Relaxed structures from a DFT study of gaseous MoF5(NCO); name: pentafluoro(isocyanato)molybdenum

They can include metastable forms and fragments. An ion may have rearranged or come apart. Learned potentials proposed many of the starting structures.

The neutral form of MoF5(NCO) (1 C, 5 F, 1 Mo, 1 N and 1 O atoms, singlet), relaxed in ωB97X-D3(BJ):
9
pbc="F F F"
Mo -0.545 -0.178 -0.574
F -1.796 -0.586 -1.844
F -1.413 -1.3 0.577
F -1.606 1.204 -0.031
F 0.465 -1.575 -1.173
F 0.266 0.924 -1.782
O 2.322 0.759 2.449
C 1.555 0.508 1.623
N 0.752 0.245 0.755

The cation of MoF5(NCO) (1 C, 5 F, 1 Mo, 1 N and 1 O atoms, charge +1, doublet), relaxed in ωB97X-D3(BJ):
9
pbc="F F F"
Mo -0.711 -0.242 -0.759
F -1.894 -0.634 -1.997
F -1.44 -1.274 0.512
F -1.463 1.187 0.015
F 0.53 -1.504 -1.021
F 0.258 0.865 -1.783
O 2.35 0.799 2.521
C 1.588 0.539 1.694
N 0.783 0.264 0.819

The neutral form of MoF4(NCO) (1 C, 4 F, 1 Mo, 1 N and 1 O atoms, doublet), relaxed in ωB97X-D3(BJ):
8
pbc="F F F"
Mo -0.127 -0.439 0.776
F -1.762 -0.109 1.465
F 0.319 1.37 1.033
F -0.574 -2.238 0.566
F 1.443 -0.912 1.528
O 0.481 1.689 -2.488
C 0.243 0.815 -1.774
N -0.024 -0.176 -1.107

The cation of MoF4(NCO) (1 C, 4 F, 1 Mo, 1 N and 1 O atoms, charge +1, singlet), relaxed in ωB97X-D3(BJ):
8
pbc="F F F"
Mo -0.106 -0.31 0.812
F -1.828 -0.02 1.208
F 0.236 1.063 1.909
F -0.572 -2.031 0.653
F 1.498 -0.93 1.313
O 0.397 1.166 -3.045
C 0.262 0.756 -1.999
N 0.114 0.306 -0.85

The anion of MoF4(NCO) (1 C, 4 F, 1 Mo, 1 N and 1 O atoms, charge -1, triplet), relaxed in ωB97X-D3(BJ):
8
pbc="F F F"
Mo -0.454 -0.844 0.186
F -1.14 -0.134 1.769
F 1.192 -1.721 0.191
F -1.344 -2.545 0.579
F -1.434 -0.707 -1.396
O 1.624 3.01 -0.663
C 1.059 1.98 -0.442
N 0.498 0.961 -0.224
